Relaxed structures: FrK2NbO4

In FrK2NbO4, a fraction x of the K atoms was replaced by Cs. Every composition used one cell of 8 atoms with 2 of these sites, and the atoms and the lattice relaxed.

FrK2NbO4 (I-42m), relaxed in HSE06 (our DFT code):
{"group": "I-42m", "cell": {"a": 6.558, "c": 8.303}, "sites": [["Fr", "2a", 0, 0, 0], ["K", "4d", 0, 0.5, 0.25], ["Nb", "2b", 0, 0, 0.5], ["O", "8i", 0.1638, 0.1638, 0.3735]]}

FrK2NbO4 (I-42m), relaxed in vdW-DF-cx (VASP):
{"group": "I-42m", "cell": {"a": 6.542, "c": 8.168}, "sites": [["Fr", "2a", 0, 0, 0], ["K", "4d", 0, 0.5, 0.25], ["Nb", "2b", 0, 0, 0.5], ["O", "8i", 0.1677, 0.1677, 0.3698]]}

FrCsKNbO4 (I-4), relaxed in PBEsol (our DFT code):
{"group": "I-4", "cell": {"a": 6.79, "c": 8.123}, "sites": [["Cs", "2c", 0, 0.5, 0.25], ["Fr", "2a", 0, 0, 0], ["K", "2d", 0, 0.5, 0.75], ["Nb", "2b", 0, 0, 0.5], ["O", "8g", 0.141, 0.8245, 0.6298]]}

FrCsKNbO4 (I-4), relaxed in r2SCAN (our DFT code):
{"group": "I-4", "cell": {"a": 6.853, "c": 8.192}, "sites": [["Cs", "2c", 0, 0.5, 0.25], ["Fr", "2a", 0, 0, 0], ["K", "2d", 0, 0.5, 0.75], ["Nb", "2b", 0, 0, 0.5], ["O", "8g", 0.1378, 0.8244, 0.6287]]}

FrCsKNbO4 (I-4), relaxed in vdW-DF-cx (VASP):
{"group": "I-4", "cell": {"a": 6.856, "c": 8.068}, "sites": [["Cs", "2c", 0, 0.5, 0.25], ["Fr", "2a", 0, 0, 0], ["K", "2d", 0, 0.5, 0.75], ["Nb", "2b", 0, 0, 0.5], ["O", "8g", 0.1417, 0.8237, 0.6319]]}

FrCs2NbO4 (I-42m), relaxed in PBEsol (our DFT code):
{"group": "I-42m", "cell": {"a": 7.142, "c": 7.985}, "sites": [["Cs", "4d", 0, 0.5, 0.25], ["Fr", "2a", 0, 0, 0], ["Nb", "2b", 0, 0, 0.5], ["O", "8i", 0.1504, 0.1504, 0.3663]]}

FrCs2NbO4 (I-42m), relaxed in r2SCAN (our DFT code):
{"group": "I-42m", "cell": {"a": 7.219, "c": 8.083}, "sites": [["Cs", "4d", 0, 0.5, 0.25], ["Fr", "2a", 0, 0, 0], ["Nb", "2b", 0, 0, 0.5], ["O", "8i", 0.1491, 0.1491, 0.3681]]}

FrCs2NbO4 (I-42m), relaxed in vdW-DF-cx (VASP):
{"group": "I-42m", "cell": {"a": 7.187, "c": 7.995}, "sites": [["Cs", "4d", 0, 0.5, 0.25], ["Fr", "2a", 0, 0, 0], ["Nb", "2b", 0, 0, 0.5], ["O", "8i", 0.1519, 0.1519, 0.3655]]}
